Relaxed structures from a DFT study of these cases:
- a regular C-C bond with added F near the interface of SiO2 on the polar faces of 4H-SiC (model 4)
- a regular C-C bond near the interface of SiO2 on the polar faces of 4H-SiC (model 4)

They can include metastable forms and reference structures, such as a clean host or a free molecule. Learned potentials proposed many of the starting structures, and made any amorphous part.

A periodic cell (C92FH8O62Si118, net moment 1 μB), relaxed in r2SCAN:
281
Lattice="11.0972 0 0 -0.4268 11.089 0 -0.2095 -0.4619 25.8273" pbc="T T T"
C 8.886 4.117 0.644
C 10.212 9.212 0.552
C 1.646 0.39 0.705
C 9.738 1.12 0.714
C 6.713 1.915 0.682
C 0.763 3.326 0.706
C 7.176 9.961 0.683
C 4.181 10.662 0.737
C 3.769 2.571 0.824
C 5.921 4.713 0.807
C 2.946 5.531 0.773
C -0.045 6.276 0.756
C 8.045 7.029 0.788
C 5.071 7.733 0.821
C 2.183 8.557 0.758
Si 6.315 0.15 1.252
Si 0.351 1.605 1.339
Si 8.451 2.369 1.295
Si 10.594 4.566 1.338
Si 1.679 6.784 1.299
Si 9.769 7.517 1.305
Si 0.804 9.744 1.305
Si 8.92 10.456 1.256
Si 3.349 0.838 1.371
Si 2.479 3.814 1.351
Si 7.628 5.301 1.369
Si 4.644 6.004 1.359
Si 6.77 8.236 1.379
Si 5.445 3.054 1.511
Si 3.841 8.968 1.509
C 6.348 0.126 3.192
C 0.362 1.596 3.229
C 8.47 2.346 3.208
C 10.602 4.555 3.232
C 1.661 6.787 3.215
C 9.764 7.521 3.213
C 0.794 9.722 3.209
C 8.911 10.459 3.18
C 3.354 0.843 3.261
C 5.476 3.057 3.345
C 2.489 3.81 3.25
C 7.624 5.291 3.259
C 4.655 6.015 3.26
C 6.775 8.254 3.263
C 3.809 8.983 3.343
Si 9.749 1.102 3.837
Si -0.054 6.288 3.843
Si 10.183 9.236 3.845
Si 7.201 9.983 3.844
Si 1.641 0.359 3.861
Si 6.779 1.83 3.881
Si 3.758 2.57 3.905
Si 0.782 3.322 3.864
Si 8.902 4.059 3.869
Si 5.924 4.796 3.906
Si 2.93 5.539 3.86
Si 8.061 7.022 3.869
Si 5.084 7.74 3.91
Si 2.074 8.495 3.878
Si 4.228 10.723 3.89
C 1.642 0.362 5.75
C 9.748 1.101 5.737
C 0.782 3.318 5.75
C 2.927 5.539 5.747
C -0.061 6.28 5.737
C 10.18 9.239 5.739
C 7.197 9.982 5.743
C 6.777 1.834 5.77
C 3.772 2.574 5.778
C 8.902 4.053 5.758
C 5.923 4.796 5.781
C 8.053 7.017 5.758
C 5.072 7.751 5.782
C 2.068 8.499 5.76
C 4.22 10.721 5.771
Si 8.052 0.606 6.4
Si 5.067 1.348 6.408
Si 2.062 2.091 6.389
Si 10.177 2.821 6.392
Si 7.202 3.56 6.406
Si 4.207 4.304 6.386
Si 1.216 5.044 6.371
Si 9.33 5.78 6.382
Si 6.345 6.52 6.405
Si 3.354 7.263 6.387
Si 0.36 8.005 6.381
Si 8.473 8.747 6.38
Si 5.497 9.484 6.402
Si 2.504 10.226 6.387
Si 10.602 10.964 6.378
C -0.067 -0.119 8.272
C 8.047 0.607 8.299
C 5.066 1.344 8.302
C 2.065 2.1 8.275
C 10.176 2.819 8.297
C 7.201 3.56 8.304
C 4.21 4.299 8.267
C 1.216 5.043 8.257
C 9.323 5.778 8.275
C 6.331 6.52 8.29
C 3.353 7.261 8.274
C 0.357 8.006 8.275
C 8.466 8.745 8.276
C 5.493 9.484 8.303
C 2.504 10.227 8.279
Si 1.647 0.378 8.888
Si 9.745 1.093 8.936
Si 6.771 1.838 8.938
Si 3.779 2.578 8.893
Si 0.785 3.33 8.911
Si 8.91 4.057 8.933
Si 5.909 4.79 8.908
Si 2.928 5.525 8.877
Si -0.064 6.268 8.884
Si 8.036 7.013 8.893
Si 5.054 7.759 8.918
Si 2.075 8.496 8.889
Si 10.172 9.248 8.892
Si 7.2 9.977 8.936
Si 4.207 10.708 8.936
C 2.931 5.512 10.744
C 1.648 0.389 10.758
C 9.735 1.09 10.843
C 6.769 1.839 10.837
C 3.78 2.571 10.765
C 0.781 3.337 10.809
C 8.912 4.062 10.839
C 5.901 4.784 10.793
C -0.06 6.266 10.758
C 8.028 7.011 10.763
C 5.049 7.762 10.813
C 2.074 8.49 10.765
C 10.174 9.252 10.771
C 7.199 9.979 10.841
C 4.203 10.702 10.845
Si 9.753 7.509 11.331
Si 3.351 0.872 11.431
Si 0.354 1.604 11.41
Si 5.463 3.058 11.438
Si 2.511 3.788 11.406
Si 7.602 5.285 11.42
Si 4.618 6.025 11.396
Si 1.658 6.745 11.353
Si 6.767 8.251 11.435
Si 0.801 9.748 11.352
Si 6.341 0.117 11.486
Si 8.471 2.344 11.49
Si 10.618 4.579 11.496
Si 3.751 8.973 11.48
Si 8.905 10.444 11.517
C 9.747 7.504 13.149
C 1.696 6.685 13.196
C 0.844 9.792 13.189
C 0.334 1.608 13.265
C 2.645 3.647 13.331
C 7.56 5.269 13.306
C 4.598 6.029 13.27
C 6.774 8.245 13.329
C 6.336 0.121 13.39
C 3.387 1.049 13.378
C 8.441 2.36 13.411
C 5.276 3.003 13.38
C 3.727 8.976 13.45
C 10.651 4.597 13.508
C 8.913 10.414 13.548
C 3.768 2.57 13.611
Si 8.094 7.013 13.826
Si 1.64 0.408 13.874
Si 5.8 4.77 13.908
Si 2.935 5.455 13.875
Si 0 6.472 13.94
Si 5.081 7.711 13.934
Si 1.899 8.421 13.926
Si 10.348 9.103 13.942
Si 9.757 1.113 14.002
Si 6.71 1.859 14.023
Si 0.861 3.267 13.97
Si 8.858 4.108 14.03
Si 4.176 10.756 13.986
Si 7.13 9.94 14.076
C 0.382 8.01 15.153
O 8.427 6.981 15.439
O 1.358 0.346 15.499
O 5.645 4.905 15.538
O 2.814 5.444 15.512
O 9.996 1.249 15.635
O 6.915 1.934 15.65
O 0.884 2.986 15.612
O 5.358 7.507 15.553
O 4.233 10.61 15.618
O 8.606 4.352 15.658
O 6.766 9.878 15.709
Si 0.425 1.508 16.173
H 0.385 8.075 16.234
Si 8.456 5.749 16.498
Si 5.611 6.215 16.515
F 3.325 1.825 16.554
Si 5.438 10.216 16.626
H 3.066 2.688 16.819
Si 2.906 5.52 17.116
Si 6.747 1.854 17.253
O 7.043 6.029 17.306
O 9.785 5.757 17.408
O 1.451 6.093 17.55
O 4.307 6.281 17.491
O 6.192 0.387 17.576
O 5.661 2.963 17.678
O 0.523 1.459 17.76
O 4.888 9.188 17.778
O 3.239 4.096 17.854
O 8.07 1.956 18.206
Si -0.023 6.224 18.244
O -0.336 7.783 18.575
Si 4.522 3.47 18.689
Si 0.238 0.894 19.239
O 10.495 10.4 19.169
Si 4.586 9.634 19.321
O 3.937 -0.252 19.449
O 3.788 2.315 19.496
O 0.047 5.259 19.563
Si -0.012 8.969 19.628
O 5.356 4.392 19.745
O 10.133 1.805 19.849
Si 8.511 1.969 19.78
O 1.589 9.031 19.771
O 5.959 10.03 20.017
O 1.605 0.975 20.103
Si 3.222 0.99 20.179
O 2.254 6.489 20.235
O 4.034 8.386 20.206
O 7.899 3.385 20.344
Si 2.534 8.041 20.635
O 7.976 0.771 20.751
Si 1.091 5.472 20.765
Si 6.44 3.903 20.869
O 8.253 9.272 20.935
O 10.583 8.491 21.094
Si 7.075 10.356 21.094
O 1.824 4.17 21.398
O 5.813 2.597 21.582
O 8.585 6.75 21.728
O 3.653 1.088 21.752
Si 9.157 8.262 21.799
O 6.566 5.128 21.909
O 0.402 6.186 22.044
O 2.149 8.223 22.216
Si 4.58 2.165 22.513
O 6.564 10.079 22.611
Si 7.508 6.111 22.765
O 3.8 3.519 22.946
Si 2.456 4.379 22.898
Si 1.398 7.032 23.041
O 2.623 5.959 23.306
O 6.646 7.381 23.381
O 9.187 8.568 23.405
Si 6.255 8.95 23.736
O 5.211 1.543 23.879
O 8.262 5.187 23.906
O 4.646 9.033 23.947
O 7.657 2.558 24.043
O 2.973 -0.345 24.138
O 1.002 1.434 24.104
O 10.127 3.252 24.09
O 1.48 3.928 24.078
O -0.018 10.062 24.071
O 0.332 7.471 24.181
Si 10.374 8.684 24.515
Si 8.661 3.733 24.581
Si 1.477 0.005 24.676
Si 0.48 2.847 24.687
Si 6.276 2.279 24.856
Si 3.47 9.625 24.872
O 7.045 9.468 25.056
O 5.743 3.838 25.215
O 2.457 8.327 25.195
H 9.533 0.667 25.441
H 2.774 5.078 25.51
H -0.259 5.796 25.489
H 7.795 6.569 25.525
H 3.625 2.121 25.557
H 4.803 7.277 25.556

A periodic cell (C92FH8O62Si118, charge +1), relaxed in r2SCAN:
281
Lattice="11.0972 0 0 -0.4268 11.089 0 -0.2095 -0.4619 25.8273" pbc="T T T"
C 8.886 4.117 0.648
C 10.212 9.212 0.556
C 1.645 0.39 0.71
C 9.738 1.12 0.719
C 6.714 1.915 0.688
C 0.762 3.327 0.711
C 7.176 9.962 0.683
C 4.18 10.663 0.742
C 3.769 2.572 0.829
C 5.921 4.714 0.812
C 2.946 5.531 0.779
C -0.045 6.276 0.762
C 8.045 7.029 0.792
C 5.07 7.734 0.826
C 2.182 8.558 0.763
Si 6.315 0.15 1.253
Si 0.351 1.605 1.341
Si 8.451 2.369 1.297
Si 10.594 4.566 1.34
Si 1.679 6.785 1.301
Si 9.768 7.518 1.307
Si 0.803 9.744 1.307
Si 8.919 10.456 1.256
Si 3.348 0.838 1.373
Si 2.478 3.814 1.353
Si 7.628 5.302 1.371
Si 4.644 6.004 1.361
Si 6.769 8.236 1.38
Si 5.445 3.054 1.514
Si 3.841 8.968 1.512
C 6.348 0.126 3.197
C 0.362 1.596 3.234
C 8.47 2.347 3.214
C 10.601 4.555 3.237
C 1.66 6.788 3.22
C 9.763 7.522 3.219
C 0.793 9.722 3.215
C 8.91 10.459 3.184
C 3.353 0.843 3.266
C 2.489 3.81 3.256
C 7.624 5.292 3.264
C 4.654 6.015 3.266
C 6.774 8.254 3.268
C 3.808 8.983 3.348
C 5.476 3.057 3.35
Si 9.748 1.101 3.837
Si -0.055 6.289 3.844
Si 10.182 9.236 3.846
Si 7.201 9.983 3.844
Si 1.64 0.359 3.861
Si 6.779 1.83 3.881
Si 3.757 2.571 3.905
Si 0.781 3.322 3.864
Si 8.902 4.059 3.87
Si 5.924 4.796 3.907
Si 2.929 5.54 3.86
Si 8.06 7.022 3.87
Si 5.084 7.74 3.911
Si 2.073 8.495 3.879
Si 4.227 10.723 3.889
C 9.748 1.1 5.745
C -0.062 6.281 5.744
C 10.179 9.24 5.746
C 1.641 0.361 5.755
C 6.777 1.835 5.775
C 3.771 2.574 5.784
C 0.781 3.318 5.755
C 8.902 4.053 5.765
C 5.923 4.797 5.786
C 2.925 5.54 5.752
C 8.052 7.017 5.765
C 5.071 7.751 5.79
C 2.067 8.499 5.766
C 7.197 9.982 5.751
C 4.219 10.72 5.776
Si 8.051 0.607 6.4
Si 5.068 1.347 6.403
Si 2.059 2.091 6.385
Si 10.177 2.821 6.392
Si 7.202 3.561 6.405
Si 4.207 4.307 6.382
Si 1.215 5.045 6.37
Si 9.33 5.781 6.383
Si 6.345 6.521 6.406
Si 3.353 7.263 6.388
Si 0.358 8.006 6.383
Si 8.472 8.747 6.382
Si 5.496 9.485 6.402
Si 2.503 10.225 6.386
Si 10.602 10.963 6.379
C -0.069 -0.12 8.282
C 8.045 0.607 8.308
C 5.067 1.342 8.304
C 2.061 2.098 8.277
C 10.176 2.819 8.307
C 7.2 3.561 8.311
C 4.209 4.302 8.268
C 1.215 5.043 8.264
C 9.322 5.778 8.283
C 6.33 6.52 8.299
C 3.351 7.261 8.283
C 0.356 8.006 8.283
C 8.465 8.745 8.284
C 5.491 9.485 8.311
C 2.502 10.226 8.286
Si 1.645 0.376 8.885
Si 9.744 1.093 8.938
Si 6.771 1.839 8.934
Si 3.778 2.579 8.866
Si 0.784 3.332 8.908
Si 8.91 4.059 8.935
Si 5.909 4.79 8.904
Si 2.926 5.526 8.873
Si -0.066 6.269 8.886
Si 8.036 7.013 8.896
Si 5.053 7.76 8.919
Si 2.072 8.495 8.892
Si 10.171 9.247 8.896
Si 7.2 9.976 8.937
Si 4.205 10.707 8.93
C 3.779 2.573 10.744
C 1.647 0.389 10.77
C 0.782 3.337 10.823
C 8.913 4.061 10.848
C 5.899 4.783 10.805
C 2.93 5.511 10.756
C -0.061 6.266 10.766
C 8.027 7.009 10.771
C 5.048 7.764 10.819
C 2.072 8.49 10.775
C 10.174 9.252 10.782
C 7.198 9.978 10.847
C 9.732 1.089 10.851
C 6.766 1.841 10.851
C 4.201 10.704 10.857
Si 9.751 7.508 11.339
Si 3.35 0.876 11.391
Si 0.346 1.602 11.414
Si 5.456 3.058 11.402
Si 2.513 3.787 11.372
Si 7.606 5.285 11.426
Si 4.617 6.032 11.398
Si 1.652 6.748 11.36
Si 6.767 8.25 11.441
Si 0.799 9.745 11.364
Si 6.345 0.112 11.489
Si 8.473 2.345 11.498
Si 10.615 4.583 11.501
Si 3.748 8.969 11.485
Si 8.903 10.442 11.523
C 1.696 6.682 13.204
C 9.747 7.501 13.16
C 0.849 9.799 13.206
C 0.322 1.605 13.27
C 2.67 3.618 13.345
C 7.555 5.261 13.313
C 4.598 6.039 13.27
C 6.775 8.241 13.336
C 6.343 0.112 13.391
C 3.399 1.085 13.382
C 8.436 2.355 13.423
C 5.234 2.991 13.397
C 3.766 2.566 13.518
C 10.652 4.597 13.512
C 3.726 8.981 13.458
C 8.911 10.408 13.559
Si 8.093 7.009 13.839
Si 1.627 0.421 13.878
Si 5.793 4.788 13.91
Si 2.946 5.467 13.877
Si 5.085 7.717 13.945
Si 1.9 8.422 13.943
Si 9.751 1.102 14.018
Si 6.713 1.835 14.03
Si 0.838 3.255 13.976
Si 8.854 4.103 14.043
Si 0 6.471 13.954
Si 10.346 9.1 13.956
Si 4.196 10.752 13.988
Si 7.133 9.93 14.088
C 0.384 8.008 15.164
O 8.423 6.97 15.45
O 1.423 0.402 15.512
O 5.631 4.894 15.536
O 2.798 5.413 15.504
O 10.016 1.222 15.647
O 6.897 1.941 15.649
O 0.856 3.006 15.615
O 5.354 7.496 15.558
O 4.222 10.633 15.617
O 8.596 4.342 15.665
O 6.747 9.875 15.712
F 3.552 2.211 15.996
Si 0.436 1.522 16.192
H 0.384 8.07 16.246
Si 8.448 5.739 16.513
Si 5.599 6.204 16.523
H 3.295 2.904 16.585
Si 5.422 10.218 16.636
Si 2.888 5.501 17.116
Si 6.745 1.855 17.26
O 7.028 6.013 17.309
O 9.774 5.739 17.419
O 1.433 6.062 17.544
O 4.284 6.27 17.483
O 6.181 0.39 17.576
O 5.659 2.959 17.689
O 0.557 1.462 17.773
O 3.247 4.061 17.815
O 4.862 9.187 17.772
O 8.077 1.951 18.191
Si -0.034 6.206 18.259
O -0.339 7.769 18.569
Si 4.513 3.454 18.701
O 10.499 10.388 19.149
Si 0.239 0.88 19.248
Si 4.582 9.612 19.331
O 3.942 -0.269 19.477
O 3.763 2.28 19.458
O 0.038 5.241 19.574
Si -0.012 8.958 19.623
O 10.126 1.789 19.84
Si 8.503 1.962 19.774
O 5.329 4.381 19.757
O 1.59 9.016 19.757
O 5.973 9.989 20
O 1.597 0.951 20.122
Si 3.215 0.973 20.197
O 2.24 6.474 20.228
O 4.031 8.357 20.201
O 7.885 3.379 20.325
Si 2.527 8.025 20.632
O 7.951 0.766 20.732
Si 1.083 5.459 20.777
Si 6.433 3.899 20.873
O 8.271 9.285 20.938
O -0.51 8.481 21.088
Si 7.073 10.345 21.088
O 1.825 4.161 21.407
O 5.809 2.591 21.582
O 8.58 6.753 21.724
O 3.647 1.098 21.761
Si 9.162 8.262 21.8
O 6.568 5.127 21.904
O 0.397 6.177 22.053
O 2.142 8.216 22.209
Si 4.581 2.168 22.525
O 6.555 10.071 22.602
Si 7.507 6.111 22.764
Si 2.459 4.378 22.907
O 3.806 3.524 22.956
Si 1.395 7.029 23.045
O 2.623 5.959 23.308
O 6.645 7.379 23.383
O 9.19 8.565 23.406
Si 6.252 8.947 23.736
O 5.213 1.542 23.886
O 8.261 5.187 23.905
O 7.658 2.558 24.047
O 4.645 9.031 23.951
O 2.973 -0.345 24.142
O 1.004 1.435 24.108
O 10.128 3.254 24.094
O 1.483 3.929 24.088
O -0.019 10.063 24.075
O 0.334 7.471 24.186
Si 10.375 8.684 24.517
Si 8.661 3.735 24.582
Si 1.476 0.005 24.679
Si 0.48 2.848 24.691
Si 6.278 2.279 24.862
Si 3.47 9.625 24.875
O 7.044 9.469 25.055
O 5.743 3.838 25.221
O 2.457 8.327 25.202
H 9.533 0.668 25.446
H 2.774 5.079 25.516
H -0.259 5.798 25.494
H 7.796 6.568 25.529
H 3.625 2.122 25.563
H 4.802 7.277 25.561

A periodic cell (C92FH8O62Si118, charge +1), relaxed in r2SCAN:
281
Lattice="11.0972 0 0 -0.4268 11.089 0 -0.2095 -0.4619 25.8273" pbc="T T T"
C 10.221 9.218 0.562
C 1.653 0.398 0.717
C 9.745 1.128 0.726
C 6.721 1.923 0.698
C 0.77 3.334 0.719
C 8.893 4.125 0.657
C 7.183 9.97 0.688
C 4.188 10.671 0.749
C 3.776 2.58 0.837
C 5.929 4.721 0.819
C 2.954 5.539 0.786
C -0.037 6.284 0.769
C 8.053 7.037 0.8
C 5.078 7.742 0.834
C 2.189 8.566 0.772
Si 6.323 0.158 1.259
Si 0.359 1.613 1.348
Si 8.459 2.377 1.304
Si 10.602 4.574 1.347
Si 1.686 6.793 1.308
Si 9.777 7.526 1.314
Si 0.811 9.752 1.314
Si 8.927 10.463 1.26
Si 3.356 0.846 1.379
Si 2.486 3.822 1.359
Si 7.636 5.309 1.378
Si 4.652 6.012 1.367
Si 6.777 8.245 1.386
Si 5.453 3.062 1.521
Si 3.849 8.976 1.518
C 6.356 0.135 3.205
C 0.37 1.605 3.242
C 8.478 2.356 3.222
C 10.61 4.564 3.245
C 1.669 6.797 3.228
C 9.771 7.53 3.227
C 0.802 9.731 3.223
C 8.919 10.467 3.191
C 3.361 0.852 3.274
C 2.497 3.819 3.263
C 7.632 5.301 3.272
C 4.663 6.024 3.273
C 6.783 8.263 3.275
C 5.484 3.066 3.358
C 3.816 8.992 3.356
Si 9.757 1.11 3.844
Si 1.648 0.368 3.868
Si 6.787 1.839 3.887
Si 3.766 2.58 3.912
Si 0.789 3.331 3.871
Si 8.911 4.068 3.877
Si 5.932 4.805 3.913
Si 2.938 5.549 3.866
Si -0.047 6.298 3.851
Si 8.068 7.031 3.877
Si 5.092 7.749 3.918
Si 2.082 8.504 3.886
Si 10.19 9.245 3.853
Si 7.209 9.992 3.85
Si 4.236 10.732 3.896
C 1.649 0.371 5.763
C 9.757 1.11 5.752
C 6.786 1.845 5.783
C 3.78 2.584 5.792
C 0.79 3.328 5.763
C 8.911 4.063 5.772
C 5.932 4.807 5.794
C 2.934 5.55 5.76
C -0.053 6.291 5.752
C 8.06 7.027 5.772
C 5.08 7.761 5.798
C 2.076 8.508 5.774
C 10.187 9.249 5.753
C 7.205 9.992 5.758
C 4.228 10.73 5.784
Si 8.06 0.617 6.406
Si 5.077 1.357 6.41
Si 2.068 2.101 6.392
Si 10.186 2.831 6.399
Si 7.21 3.571 6.412
Si 4.215 4.317 6.389
Si 1.224 5.055 6.378
Si 9.339 5.791 6.391
Si 6.354 6.531 6.413
Si 3.362 7.273 6.395
Si 0.367 8.015 6.39
Si 8.481 8.757 6.389
Si 5.505 9.495 6.408
Si 2.512 10.235 6.393
Si 10.61 10.973 6.386
C -0.06 -0.109 8.29
C 8.054 0.618 8.315
C 5.076 1.353 8.312
C 2.07 2.109 8.285
C 10.185 2.83 8.314
C 7.21 3.572 8.319
C 4.218 4.313 8.277
C 1.224 5.054 8.272
C 9.332 5.789 8.291
C 6.339 6.531 8.307
C 3.36 7.272 8.292
C 0.365 8.017 8.292
C 8.475 8.756 8.291
C 5.5 9.495 8.319
C 2.511 10.237 8.294
Si 1.654 0.387 8.891
Si 9.753 1.104 8.944
Si 6.78 1.851 8.941
Si 3.787 2.59 8.873
Si 0.793 3.343 8.915
Si 8.919 4.07 8.942
Si 5.918 4.801 8.912
Si 2.934 5.537 8.882
Si -0.056 6.279 8.895
Si 8.046 7.024 8.902
Si 5.062 7.771 8.927
Si 2.082 8.505 8.9
Si 10.18 9.258 8.903
Si 7.21 9.987 8.943
Si 4.214 10.718 8.936
C 1.656 0.4 10.777
C 3.788 2.585 10.752
C 0.793 3.349 10.832
C 5.908 4.795 10.813
C 2.939 5.523 10.765
C -0.051 6.278 10.775
C 8.036 7.022 10.778
C 5.057 7.776 10.829
C 2.082 8.501 10.785
C 10.183 9.264 10.789
C 9.741 1.101 10.857
C 6.775 1.853 10.859
C 8.923 4.073 10.855
C 7.207 9.991 10.854
C 4.21 10.716 10.866
Si 9.761 7.52 11.347
Si 3.358 0.889 11.394
Si 0.355 1.614 11.42
Si 5.466 3.071 11.408
Si 2.523 3.799 11.381
Si 7.616 5.297 11.433
Si 4.626 6.044 11.408
Si 1.663 6.758 11.373
Si 6.778 8.262 11.447
Si 0.808 9.755 11.369
Si 6.356 0.126 11.492
Si 8.484 2.357 11.507
Si 10.625 4.595 11.511
Si 3.758 8.981 11.494
Si 8.913 10.454 11.53
C 1.708 6.692 13.219
C 9.757 7.513 13.167
C 0.857 9.808 13.21
C 0.331 1.617 13.274
C 7.566 5.274 13.317
C 4.605 6.052 13.279
C 6.786 8.255 13.342
C 6.353 0.127 13.396
C 3.407 1.099 13.394
C 8.447 2.368 13.432
C 5.242 3.004 13.408
C 2.683 3.628 13.358
C 3.777 2.581 13.526
C 10.663 4.609 13.521
C 3.738 8.996 13.476
C 8.92 10.422 13.567
Si 8.103 7.021 13.847
Si 1.629 0.429 13.876
Si 5.804 4.804 13.916
Si 2.956 5.476 13.905
Si 9.764 1.115 14.029
Si 6.726 1.852 14.038
Si 0.85 3.266 13.987
Si 0.01 6.483 13.965
Si 5.099 7.727 13.954
Si 1.906 8.432 13.955
Si 10.354 9.111 13.964
Si 4.207 10.767 13.974
Si 8.864 4.117 14.053
Si 7.142 9.944 14.089
C 0.388 8.024 15.174
O 1.437 0.402 15.512
O 5.65 4.912 15.537
O 2.807 5.406 15.524
O 8.432 6.983 15.456
O 0.876 3.011 15.619
O 5.376 7.514 15.562
O 4.211 10.71 15.633
O 10.039 1.233 15.655
O 6.897 1.954 15.656
O 8.6 4.356 15.671
O 6.732 9.903 15.713
H 3.807 0.99 16.239
Si 0.461 1.534 16.204
H 0.39 8.082 16.255
F 3.542 1.886 16.363
Si 8.451 5.753 16.523
Si 5.602 6.216 16.531
Si 5.433 10.25 16.653
Si 2.884 5.498 17.146
Si 6.733 1.905 17.273
O 7.034 6.032 17.316
O 9.778 5.75 17.424
O 1.428 6.112 17.527
O 4.285 6.295 17.47
O 6.147 0.438 17.58
O 5.66 3.023 17.676
O 0.567 1.454 17.782
O 4.863 9.213 17.768
O 3.196 4.144 17.965
O 8.068 1.965 18.2
Si -0.028 6.22 18.261
O -0.356 7.777 18.591
Si 4.488 3.474 18.697
O 10.509 10.397 19.172
Si 0.249 0.89 19.261
Si 4.583 9.615 19.339
O 3.929 -0.282 19.479
O 3.82 2.256 19.465
O 0.055 5.241 19.565
Si -0.009 8.962 19.641
O 10.131 1.8 19.841
Si 8.508 1.972 19.783
O 5.333 4.372 19.772
O 1.595 9.004 19.759
O 5.977 10 19.997
O 1.609 0.968 20.133
Si 3.228 0.977 20.202
O 2.258 6.468 20.231
O 4.042 8.353 20.199
O 7.894 3.384 20.341
Si 2.537 8.018 20.632
O 7.964 0.766 20.734
Si 1.099 5.452 20.77
Si 6.434 3.9 20.88
O 8.269 9.28 20.942
O -0.503 8.496 21.112
Si 7.078 10.348 21.09
O 1.831 4.154 21.412
O 5.829 2.59 21.607
O 8.59 6.755 21.738
O 3.663 1.09 21.768
Si 9.166 8.266 21.812
O 6.574 5.129 21.914
O 0.408 6.176 22.043
O 2.155 8.213 22.209
Si 4.591 2.165 22.532
O 6.556 10.075 22.603
Si 7.511 6.114 22.771
Si 2.466 4.376 22.91
O 3.811 3.518 22.962
Si 1.401 7.026 23.039
O 2.629 5.958 23.309
O 6.651 7.384 23.391
O 9.193 8.573 23.418
Si 6.258 8.952 23.741
O 5.218 1.542 23.901
O 8.264 5.193 23.917
O 4.65 9.036 23.959
O 1.003 1.438 24.117
O 7.666 2.562 24.058
O 10.135 3.265 24.102
O 1.494 3.931 24.096
O -0.008 10.064 24.082
O 2.981 -0.336 24.151
O 0.34 7.472 24.182
Si 10.385 8.685 24.521
Si 8.668 3.741 24.59
Si 1.483 0.011 24.686
Si 0.486 2.854 24.697
Si 6.284 2.284 24.869
Si 3.476 9.632 24.881
O 7.048 9.479 25.06
O 5.751 3.844 25.229
O 2.462 8.336 25.21
H 9.541 0.678 25.453
H 2.78 5.087 25.523
H -0.251 5.806 25.501
H 7.804 6.575 25.536
H 3.634 2.13 25.571
H 4.809 7.286 25.568
